Relaxed structures from a DFT study of Mn at the Σ3 (112)[1-10] symmetric tilt grain boundary in fcc Cu

They can include metastable forms and reference structures, such as a clean host or a free molecule. Learned potentials proposed many of the starting structures, and made any amorphous part.

A periodic cell (Cu231Mn, net moment 4.3 μB), relaxed in r2SCAN with the first 20 atoms held:
232
Lattice="5.0567 6.1932 0 -5.0567 6.1932 0 0 0 42.5377" pbc="T T T"
Cu 0 0.061 0.922
Cu -1.264 4.151 0.874
Cu 1.264 4.15 0.874
Cu -2.528 6.254 0.922
Cu 0 6.254 0.922
Cu 2.528 6.254 0.922
Cu -1.264 10.344 0.874
Cu 1.264 10.344 0.874
Cu -2.529 3.63 40.982
Cu 0 3.63 40.982
Cu 2.529 3.63 40.982
Cu 0 9.823 40.982
Cu -3.793 5.758 41.424
Cu -1.264 5.758 41.424
Cu 1.264 5.758 41.424
Cu 3.793 5.758 41.424
Cu -1.264 1.926 42.401
Cu 1.264 1.926 42.401
Cu -1.264 8.119 42.401
Cu 1.264 8.119 42.401
Cu 0.002 2.329 2.025
Cu -2.527 8.523 2.024
Cu 0.002 8.523 2.024
Cu 2.53 8.523 2.024
Cu -3.791 6.582 2.958
Cu -1.262 6.582 2.958
Cu 1.266 6.582 2.958
Cu 3.794 6.582 2.958
Cu -2.525 4.496 3.235
Cu 0.003 4.497 3.236
Cu 2.532 4.496 3.236
Cu 0.003 10.69 3.236
Cu -1.262 2.536 4.21
Cu 1.267 2.536 4.21
Cu -1.262 8.73 4.21
Cu 1.267 8.73 4.21
Cu 0.002 0.488 5.031
Cu -2.526 6.681 5.031
Cu 0.002 6.681 5.031
Cu 2.53 6.681 5.031
Cu -1.263 4.617 5.554
Cu 1.265 4.617 5.554
Cu -1.263 10.81 5.555
Cu 1.266 10.81 5.554
Cu 0.001 2.583 6.396
Cu -2.527 8.777 6.397
Cu 0.001 8.776 6.396
Cu 2.53 8.777 6.397
Cu -3.793 6.706 7.158
Cu -1.264 6.706 7.158
Cu 1.264 6.706 7.158
Cu 3.792 6.707 7.158
Cu -2.53 4.646 7.801
Cu -0.002 4.646 7.8
Cu 2.527 4.646 7.801
Cu -0.002 10.84 7.8
Cu -1.265 2.593 8.582
Cu 1.262 2.594 8.582
Cu -1.266 8.787 8.582
Cu 1.262 8.787 8.582
Cu -0.003 0.526 9.32
Cu -2.531 6.72 9.32
Cu -0.002 6.72 9.32
Cu 2.526 6.72 9.321
Cu -3.797 4.66 10.012
Cu -1.268 4.66 10.012
Cu 1.26 4.66 10.012
Cu 3.789 4.66 10.012
Cu -0.004 2.601 10.77
Cu -2.532 8.794 10.77
Cu -0.004 8.795 10.77
Cu 2.525 8.794 10.767
Cu -3.798 6.732 11.499
Cu -1.269 6.732 11.499
Cu 1.26 6.732 11.499
Cu 3.788 6.732 11.499
Cu -2.534 4.67 12.205
Cu -0.005 4.67 12.207
Cu 2.523 4.669 12.207
Cu -0.007 10.863 12.207
Cu -1.272 2.609 12.96
Cu 1.258 2.609 12.963
Cu -1.27 8.803 12.963
Cu 1.26 8.803 12.96
Cu -0.008 0.548 13.683
Cu -2.535 6.742 13.68
Cu -0.006 6.741 13.682
Cu 2.522 6.74 13.684
Cu -3.8 4.678 14.39
Cu -1.272 4.678 14.39
Cu 1.257 4.678 14.397
Cu 3.784 4.677 14.397
Cu -0.013 2.618 15.161
Cu -2.536 8.81 15.164
Cu -0.003 8.811 15.161
Cu 2.52 8.806 15.165
Cu -3.801 6.754 15.86
Cu -1.274 6.754 15.86
Cu 1.254 6.753 15.867
Cu 3.784 6.753 15.867
Cu -2.538 4.679 16.563
Cu -0.015 4.688 16.569
Cu 2.519 4.687 16.578
Cu -0.004 10.881 16.568
Cu -1.278 2.623 17.391
Cu 1.248 2.631 17.377
Cu -1.268 8.824 17.376
Cu 1.258 8.816 17.39
Cu -0.005 0.585 18.034
Cu -2.539 6.75 18.028
Cu -0.017 6.778 18.034
Cu 2.517 6.769 18.037
Cu -3.798 4.673 18.733
Cu -1.282 4.673 18.733
Cu 1.236 4.699 18.735
Cu 3.798 4.699 18.735
Cu -0.039 2.659 19.713
Mn -2.54 8.826 19.728
Cu 2.517 8.85 19.708
Cu 0.017 8.852 19.712
Cu -3.831 6.677 20.165
Cu -1.249 6.678 20.165
Cu 1.259 6.724 20.167
Cu 3.775 6.723 20.167
Cu -1.283 4.357 21.142
Cu 1.233 4.385 21.145
Cu 1.258 10.55 21.142
Cu -1.257 10.579 21.145
Cu -1.283 2.135 22.143
Cu 1.242 2.139 22.137
Cu -1.27 8.332 22.138
Cu 1.254 8.328 22.143
Cu -0.011 0.04 22.223
Cu -2.541 6.232 22.206
Cu -0.014 6.232 22.223
Cu 2.515 6.228 22.215
Cu 2.514 3.949 23.294
Cu -2.543 3.954 23.305
Cu -0.019 3.952 23.306
Cu -0.01 10.145 23.306
Cu -3.805 5.888 24.249
Cu -1.281 5.888 24.248
Cu 1.25 5.885 24.249
Cu 3.777 5.885 24.249
Cu -0.017 1.781 24.511
Cu -2.544 7.975 24.507
Cu -0.015 7.974 24.511
Cu 2.513 7.974 24.508
Cu -1.28 3.737 25.492
Cu 1.25 3.736 25.488
Cu -1.281 9.93 25.488
Cu 1.249 9.93 25.492
Cu -2.543 5.783 26.319
Cu -0.014 5.784 26.318
Cu 2.514 5.785 26.318
Cu -0.015 11.977 26.318
Cu -1.278 1.656 26.834
Cu 1.251 1.657 26.833
Cu -1.278 7.85 26.833
Cu 1.251 7.85 26.834
Cu -2.542 3.689 27.679
Cu -0.013 3.69 27.678
Cu 2.515 3.69 27.677
Cu -0.014 9.883 27.678
Cu -3.804 5.762 28.442
Cu -1.276 5.762 28.442
Cu 1.252 5.762 28.441
Cu 3.78 5.762 28.441
Cu -0.01 1.63 29.082
Cu -2.539 7.823 29.082
Cu -0.01 7.823 29.082
Cu 2.518 7.823 29.084
Cu -1.274 3.684 29.865
Cu 1.254 3.684 29.864
Cu -1.274 9.877 29.864
Cu 1.254 9.877 29.865
Cu -2.538 5.752 30.604
Cu -0.009 5.752 30.603
Cu 2.519 5.752 30.604
Cu -0.009 11.945 30.603
Cu -1.272 1.621 31.295
Cu 1.256 1.621 31.294
Cu -1.272 7.814 31.295
Cu 1.256 7.814 31.295
Cu -2.536 3.681 32.052
Cu -0.008 3.681 32.052
Cu 2.521 3.681 32.052
Cu -0.008 9.874 32.052
Cu -3.8 5.745 32.782
Cu -1.271 5.745 32.782
Cu 1.257 5.745 32.782
Cu 3.786 5.745 32.782
Cu -0.006 1.616 33.49
Cu -2.534 7.809 33.49
Cu -0.006 7.809 33.49
Cu 2.523 7.809 33.49
Cu -1.27 3.677 34.246
Cu 1.259 3.677 34.247
Cu -1.27 9.87 34.246
Cu 1.259 9.87 34.246
Cu -2.533 5.74 34.964
Cu -0.004 5.74 34.964
Cu 2.524 5.74 34.964
Cu -0.004 11.933 34.964
Cu -1.268 1.612 35.676
Cu 1.261 1.613 35.676
Cu -1.268 7.806 35.676
Cu 1.261 7.806 35.676
Cu -2.532 3.674 36.452
Cu -0.003 3.674 36.452
Cu 2.525 3.674 36.452
Cu -0.003 9.867 36.452
Cu -3.795 5.732 37.143
Cu -1.267 5.732 37.143
Cu 1.262 5.732 37.143
Cu 3.79 5.732 37.143
Cu -0.001 1.61 37.851
Cu -2.53 7.803 37.851
Cu -0.001 7.803 37.851
Cu 2.527 7.803 37.851
Cu -1.265 3.669 38.678
Cu 1.263 3.669 38.678
Cu -1.265 9.862 38.678
Cu 1.263 9.863 38.678
Cu -2.529 5.721 39.306
Cu 0 5.721 39.305
Cu 2.528 5.721 39.306
Cu 0 11.915 39.305
Cu -1.263 1.607 40.012
Cu 1.265 1.607 40.012
Cu -1.263 7.8 40.012
Cu 1.265 7.8 40.012

A periodic cell (Cu231Mn, net moment 4.3 μB), relaxed in r2SCAN with the first 20 atoms held:
232
Lattice="5.0567 6.1932 0 -5.0567 6.1932 0 0 0 42.5377" pbc="T T T"
Cu 0 0.061 0.922
Cu -1.264 4.151 0.874
Cu 1.264 4.15 0.874
Cu -2.528 6.254 0.922
Cu 0 6.254 0.922
Cu 2.528 6.254 0.922
Cu -1.264 10.344 0.874
Cu 1.264 10.344 0.874
Cu -2.529 3.63 40.982
Cu 0 3.63 40.982
Cu 2.529 3.63 40.982
Cu 0 9.823 40.982
Cu -3.793 5.758 41.424
Cu -1.264 5.758 41.424
Cu 1.264 5.758 41.424
Cu 3.793 5.758 41.424
Cu -1.264 1.926 42.401
Cu 1.264 1.926 42.401
Cu -1.264 8.119 42.401
Cu 1.264 8.119 42.401
Cu 0.001 2.322 2.025
Cu -2.527 8.515 2.024
Cu 0.001 8.516 2.024
Cu 2.53 8.516 2.024
Cu -3.791 6.563 2.953
Cu -1.263 6.563 2.953
Cu 1.266 6.563 2.953
Cu 3.794 6.563 2.953
Cu -2.526 4.477 3.247
Cu 0.003 4.478 3.247
Cu 2.531 4.477 3.248
Cu 0.003 10.671 3.248
Cu -1.262 2.505 4.21
Cu 1.266 2.505 4.21
Cu -1.262 8.698 4.21
Cu 1.266 8.698 4.21
Cu 0.001 0.445 5.026
Cu -2.527 6.638 5.026
Cu 0.001 6.638 5.026
Cu 2.529 6.638 5.026
Cu -1.264 4.573 5.563
Cu 1.264 4.573 5.563
Cu -1.264 10.766 5.563
Cu 1.264 10.766 5.563
Cu 0 2.531 6.396
Cu -2.528 8.724 6.396
Cu 0 8.724 6.396
Cu 2.528 8.724 6.396
Cu -3.794 6.649 7.154
Cu -1.266 6.649 7.155
Cu 1.263 6.649 7.154
Cu 3.791 6.649 7.154
Cu -2.531 4.586 7.804
Cu -0.003 4.587 7.804
Cu 2.525 4.586 7.804
Cu -0.003 10.78 7.804
Cu -1.267 2.528 8.581
Cu 1.261 2.528 8.581
Cu -1.267 8.722 8.581
Cu 1.261 8.721 8.581
Cu -0.004 0.458 9.318
Cu -2.533 6.651 9.318
Cu -0.004 6.651 9.318
Cu 2.524 6.651 9.318
Cu -1.27 4.587 10.013
Cu 1.259 4.587 10.012
Cu -1.27 10.781 10.013
Cu 1.259 10.78 10.012
Cu -0.005 2.524 10.768
Cu -2.534 8.717 10.768
Cu -0.006 8.717 10.768
Cu 2.523 8.717 10.768
Cu -3.799 6.65 11.496
Cu -1.271 6.651 11.495
Cu 1.258 6.65 11.496
Cu 3.786 6.651 11.496
Cu -2.536 4.584 12.206
Cu -0.008 4.584 12.206
Cu 2.521 4.585 12.206
Cu -0.008 10.778 12.206
Cu -1.272 2.52 12.959
Cu 1.256 2.52 12.96
Cu -1.272 8.713 12.96
Cu 1.256 8.713 12.96
Cu -0.009 0.455 13.677
Cu -2.537 6.648 13.676
Cu -0.009 6.648 13.676
Cu 2.52 6.648 13.677
Cu -1.274 4.581 14.391
Cu 1.254 4.581 14.391
Cu -1.274 10.774 14.391
Cu 1.255 10.774 14.391
Cu -0.011 2.516 15.162
Cu -2.539 8.71 15.162
Cu -0.009 8.71 15.162
Cu 2.519 8.71 15.162
Cu -1.275 6.649 15.853
Cu 3.781 6.646 15.856
Cu -3.804 6.65 15.854
Cu 1.254 6.65 15.854
Cu -2.541 4.576 16.568
Cu -0.011 4.576 16.568
Cu 2.513 4.577 16.568
Cu -0.009 10.77 16.569
Cu -1.277 2.505 17.377
Cu 1.251 2.516 17.384
Cu -1.277 8.707 17.375
Cu 1.252 8.709 17.384
Cu -0.01 0.459 18.021
Cu -2.543 6.648 18.014
Cu -0.012 6.648 18.013
Cu 2.511 6.652 18.021
Cu -1.278 4.55 18.725
Cu 1.25 4.574 18.749
Cu -1.278 10.772 18.72
Cu 1.25 10.767 18.749
Cu -0.01 2.539 19.668
Cu -2.531 8.725 19.66
Cu -0.025 8.724 19.661
Cu 2.511 8.732 19.668
Cu -3.803 6.629 20.146
Cu -1.278 6.567 20.117
Cu 1.247 6.629 20.146
Cu 3.779 6.639 20.134
Cu 1.269 4.14 21.14
Cu -1.278 4.161 21.124
Cu 1.232 10.334 21.14
Cu -1.278 10.435 21.092
Cu -2.56 6.024 22.122
Cu 0.002 6.024 22.122
Cu 2.517 6.066 22.132
Cu -0.019 12.26 22.132
Mn -1.281 8.187 22.181
Cu -1.28 1.98 22.254
Cu 1.215 1.962 22.309
Cu 1.281 8.154 22.307
Cu -2.537 3.88 23.332
Cu -0.023 3.88 23.332
Cu 2.503 3.905 23.333
Cu -0.005 10.098 23.332
Cu -3.802 5.922 24.191
Cu -1.279 5.916 24.181
Cu 1.243 5.921 24.191
Cu 3.777 5.914 24.192
Cu -0.021 1.789 24.647
Cu -2.546 7.991 24.646
Cu -0.012 7.991 24.646
Cu 2.519 7.982 24.647
Cu -1.279 3.806 25.523
Cu 1.246 3.807 25.52
Cu -1.279 9.999 25.515
Cu 1.254 10.001 25.52
Cu -2.54 5.873 26.294
Cu -0.015 5.872 26.294
Cu 2.513 5.87 26.293
Cu -0.012 12.064 26.293
Cu -1.276 1.735 26.909
Cu 1.25 1.737 26.91
Cu -1.276 7.93 26.905
Cu 1.254 7.93 26.909
Cu -2.54 3.782 27.703
Cu -0.012 3.782 27.703
Cu 2.517 3.781 27.701
Cu -0.013 9.975 27.7
Cu -3.804 5.846 28.444
Cu -1.275 5.847 28.444
Cu 1.253 5.846 28.444
Cu 3.781 5.846 28.443
Cu -0.01 1.711 29.126
Cu -2.538 7.904 29.124
Cu -0.01 7.904 29.124
Cu 2.52 7.904 29.126
Cu -1.274 3.764 29.884
Cu 1.255 3.764 29.884
Cu -1.274 9.957 29.884
Cu 1.254 9.958 29.884
Cu -2.537 5.825 30.615
Cu -0.009 5.825 30.615
Cu 2.52 5.825 30.614
Cu -0.009 12.018 30.614
Cu -1.272 1.689 31.323
Cu 1.257 1.689 31.321
Cu -1.272 7.882 31.321
Cu 1.257 7.883 31.321
Cu -2.536 3.745 32.068
Cu -0.007 3.745 32.068
Cu 2.521 3.746 32.069
Cu -0.007 9.939 32.068
Cu -3.799 5.803 32.794
Cu -1.271 5.803 32.795
Cu 1.258 5.803 32.794
Cu 3.786 5.803 32.794
Cu -0.005 1.67 33.507
Cu -2.534 7.863 33.507
Cu -0.005 7.863 33.507
Cu 2.523 7.863 33.507
Cu -1.269 3.726 34.26
Cu 1.259 3.726 34.26
Cu -1.269 9.92 34.259
Cu 1.26 9.92 34.26
Cu -2.533 5.784 34.975
Cu -0.004 5.784 34.975
Cu 2.525 5.784 34.975
Cu -0.004 11.977 34.975
Cu -1.267 1.652 35.687
Cu 1.261 1.652 35.687
Cu -1.267 7.845 35.687
Cu 1.261 7.845 35.687
Cu -2.531 3.708 36.462
Cu -0.003 3.708 36.462
Cu 2.526 3.708 36.462
Cu -0.003 9.901 36.462
Cu -3.795 5.761 37.15
Cu -1.266 5.761 37.149
Cu 1.262 5.761 37.15
Cu 3.791 5.761 37.15
Cu -0.001 1.634 37.857
Cu -2.529 7.827 37.857
Cu -0.001 7.827 37.857
Cu 2.527 7.827 37.857
Cu -1.265 3.686 38.685
Cu 1.264 3.686 38.685
Cu -1.265 9.88 38.685
Cu 1.264 9.88 38.685
Cu -2.528 5.735 39.308
Cu 0 5.735 39.307
Cu 2.528 5.735 39.308
Cu 0 11.928 39.308
Cu -1.263 1.614 40.014
Cu 1.265 1.614 40.014
Cu -1.263 7.807 40.014
Cu 1.265 7.807 40.014

A periodic cell (Cu231Mn, net moment 4.3 μB), relaxed in r2SCAN with the first 20 atoms held:
232
Lattice="5.0567 6.1932 0 -5.0567 6.1932 0 0 0 42.5377" pbc="T T T"
Cu 0 0.061 0.922
Cu -1.264 4.151 0.874
Cu 1.264 4.15 0.874
Cu -2.528 6.254 0.922
Cu 0 6.254 0.922
Cu 2.528 6.254 0.922
Cu -1.264 10.344 0.874
Cu 1.264 10.344 0.874
Cu -2.529 3.63 40.982
Cu 0 3.63 40.982
Cu 2.529 3.63 40.982
Cu 0 9.823 40.982
Cu -3.793 5.758 41.424
Cu -1.264 5.758 41.424
Cu 1.264 5.758 41.424
Cu 3.793 5.758 41.424
Cu -1.264 1.926 42.401
Cu 1.264 1.926 42.401
Cu -1.264 8.119 42.401
Cu 1.264 8.119 42.401
Cu 0.002 2.328 2.025
Cu -2.527 8.521 2.024
Cu 0.002 8.521 2.024
Cu 2.53 8.521 2.024
Cu -3.791 6.578 2.957
Cu -1.262 6.578 2.957
Cu 1.266 6.578 2.957
Cu 3.794 6.577 2.957
Cu -2.525 4.492 3.239
Cu 0.003 4.492 3.239
Cu 2.532 4.492 3.239
Cu 0.003 10.686 3.239
Cu -1.262 2.529 4.21
Cu 1.267 2.529 4.21
Cu -1.261 8.723 4.21
Cu 1.267 8.723 4.21
Cu 0.002 0.478 5.03
Cu -2.527 6.671 5.03
Cu 0.002 6.671 5.03
Cu 2.53 6.671 5.03
Cu -1.263 4.607 5.557
Cu 1.265 4.607 5.557
Cu -1.263 10.8 5.557
Cu 1.265 10.8 5.557
Cu 0.001 2.571 6.397
Cu -2.527 8.764 6.397
Cu 0.001 8.765 6.397
Cu 2.529 8.764 6.397
Cu -3.793 6.693 7.157
Cu -1.264 6.693 7.157
Cu 1.264 6.693 7.157
Cu 3.792 6.693 7.157
Cu -2.53 4.632 7.802
Cu -0.002 4.632 7.802
Cu 2.527 4.632 7.802
Cu -0.002 10.826 7.802
Cu -1.266 2.578 8.582
Cu 1.262 2.578 8.582
Cu -1.266 8.771 8.582
Cu 1.262 8.771 8.582
Cu -0.003 0.511 9.32
Cu -2.531 6.704 9.32
Cu -0.003 6.704 9.32
Cu 2.526 6.704 9.32
Cu -1.269 4.643 10.013
Cu 1.26 4.643 10.013
Cu 3.789 4.643 10.013
Cu 1.26 10.836 10.013
Cu -0.004 2.583 10.77
Cu -2.532 8.777 10.77
Cu -0.004 8.776 10.77
Cu 2.524 8.776 10.77
Cu -3.798 6.713 11.498
Cu -1.269 6.713 11.498
Cu 1.259 6.713 11.499
Cu 3.788 6.713 11.499
Cu -2.534 4.649 12.207
Cu -0.006 4.649 12.206
Cu 2.522 4.65 12.207
Cu -0.006 10.843 12.206
Cu -1.27 2.588 12.964
Cu 1.258 2.588 12.963
Cu -1.27 8.782 12.963
Cu 1.258 8.782 12.964
Cu -0.007 0.526 13.681
Cu -2.535 6.72 13.68
Cu -0.007 6.719 13.681
Cu 2.521 6.72 13.682
Cu -3.8 4.654 14.392
Cu -1.272 4.654 14.392
Cu 1.256 4.655 14.391
Cu 3.785 4.655 14.391
Cu -0.009 2.593 15.168
Cu -2.537 8.787 15.167
Cu -0.008 8.786 15.168
Cu 2.52 8.787 15.168
Cu -3.802 6.729 15.859
Cu -1.274 6.729 15.859
Cu 1.255 6.729 15.861
Cu 3.784 6.729 15.861
Cu -2.538 4.659 16.568
Cu -0.012 4.659 16.566
Cu 2.518 4.659 16.564
Cu -0.008 10.852 16.566
Cu -1.275 2.6 17.395
Cu 1.254 2.6 17.392
Cu -1.275 8.793 17.393
Cu 1.254 8.793 17.395
Cu -0.009 0.548 18.023
Cu -2.539 6.742 18.022
Cu -0.013 6.742 18.023
Cu 2.518 6.744 18.025
Cu -3.803 4.661 18.731
Cu -1.276 4.661 18.731
Cu 1.252 4.666 18.722
Cu 3.781 4.666 18.722
Cu -0.011 2.641 19.693
Cu -2.54 8.837 19.691
Cu -0.013 8.834 19.693
Cu 2.517 8.836 19.703
Cu -3.801 6.693 20.142
Cu -1.279 6.693 20.142
Cu 1.249 6.709 20.143
Cu 3.785 6.709 20.143
Cu -1.274 4.343 21.127
Cu 1.248 4.364 21.107
Cu 1.251 10.536 21.126
Cu -1.272 10.557 21.107
Cu -1.277 2.115 22.115
Cu 1.249 2.126 22.06
Cu -1.276 8.318 22.062
Cu 1.25 8.308 22.115
Cu -0.009 0.015 22.195
Cu -2.541 6.204 22.201
Cu -0.016 6.208 22.195
Cu 2.516 6.22 22.182
Cu -2.542 3.91 23.286
Cu 0.004 3.898 23.284
Cu 2.515 3.957 23.252
Cu -0.032 10.091 23.284
Cu -3.829 5.813 24.224
Cu -1.256 5.814 24.224
Cu 1.256 5.861 24.222
Cu 3.772 5.861 24.222
Cu -0.044 1.747 24.523
Mn -2.544 7.944 24.464
Cu 0.014 7.94 24.522
Cu 2.514 7.95 24.508
Cu -1.282 3.717 25.493
Cu 1.239 3.746 25.491
Cu -1.268 9.939 25.49
Cu 1.253 9.909 25.494
Cu -2.542 5.789 26.301
Cu -0.017 5.802 26.307
Cu 2.515 5.796 26.303
Cu -0.01 11.995 26.307
Cu -1.281 1.662 26.854
Cu 1.246 1.67 26.859
Cu -1.271 7.863 26.858
Cu 1.256 7.855 26.854
Cu -2.541 3.702 27.685
Cu -0.016 3.706 27.681
Cu 2.516 3.706 27.675
Cu -0.009 9.9 27.681
Cu -3.803 5.777 28.438
Cu -1.276 5.776 28.438
Cu 1.252 5.775 28.436
Cu 3.782 5.775 28.436
Cu -0.013 1.644 29.096
Cu -2.538 7.837 29.091
Cu -0.006 7.837 29.096
Cu 2.519 7.834 29.094
Cu -1.274 3.698 29.868
Cu 1.256 3.698 29.865
Cu -1.274 9.891 29.865
Cu 1.255 9.892 29.868
Cu -2.537 5.765 30.604
Cu -0.008 5.764 30.604
Cu 2.52 5.764 30.603
Cu -0.009 11.958 30.603
Cu -1.273 1.633 31.303
Cu 1.257 1.633 31.3
Cu -1.271 7.826 31.299
Cu 1.258 7.826 31.303
Cu -2.536 3.693 32.055
Cu -0.007 3.693 32.054
Cu 2.521 3.692 32.055
Cu -0.008 9.886 32.054
Cu -3.799 5.755 32.783
Cu -1.271 5.755 32.783
Cu 1.258 5.755 32.783
Cu 3.786 5.755 32.783
Cu -0.005 1.626 33.493
Cu -2.534 7.819 33.493
Cu -0.006 7.819 33.493
Cu 2.523 7.819 33.495
Cu -1.269 3.686 34.248
Cu 1.259 3.686 34.248
Cu -1.269 9.88 34.248
Cu 1.259 9.879 34.248
Cu -2.532 5.748 34.966
Cu -0.004 5.748 34.965
Cu 2.524 5.748 34.965
Cu -0.004 11.941 34.965
Cu -1.267 1.62 35.678
Cu 1.261 1.62 35.678
Cu -1.267 7.813 35.678
Cu 1.261 7.813 35.678
Cu -2.531 3.68 36.453
Cu -0.003 3.68 36.453
Cu 2.526 3.68 36.453
Cu -0.003 9.874 36.453
Cu -3.795 5.737 37.144
Cu -1.266 5.737 37.144
Cu 1.262 5.738 37.144
Cu 3.79 5.737 37.144
Cu -0.001 1.614 37.852
Cu -2.529 7.808 37.852
Cu -0.001 7.808 37.852
Cu 2.527 7.808 37.852
Cu -1.265 3.672 38.68
Cu 1.264 3.672 38.679
Cu -1.265 9.866 38.679
Cu 1.264 9.866 38.68
Cu -2.529 5.724 39.306
Cu 0 5.724 39.306
Cu 2.528 5.724 39.306
Cu 0 11.917 39.306
Cu -1.263 1.608 40.012
Cu 1.266 1.608 40.013
Cu -1.263 7.801 40.012
Cu 1.265 7.801 40.012
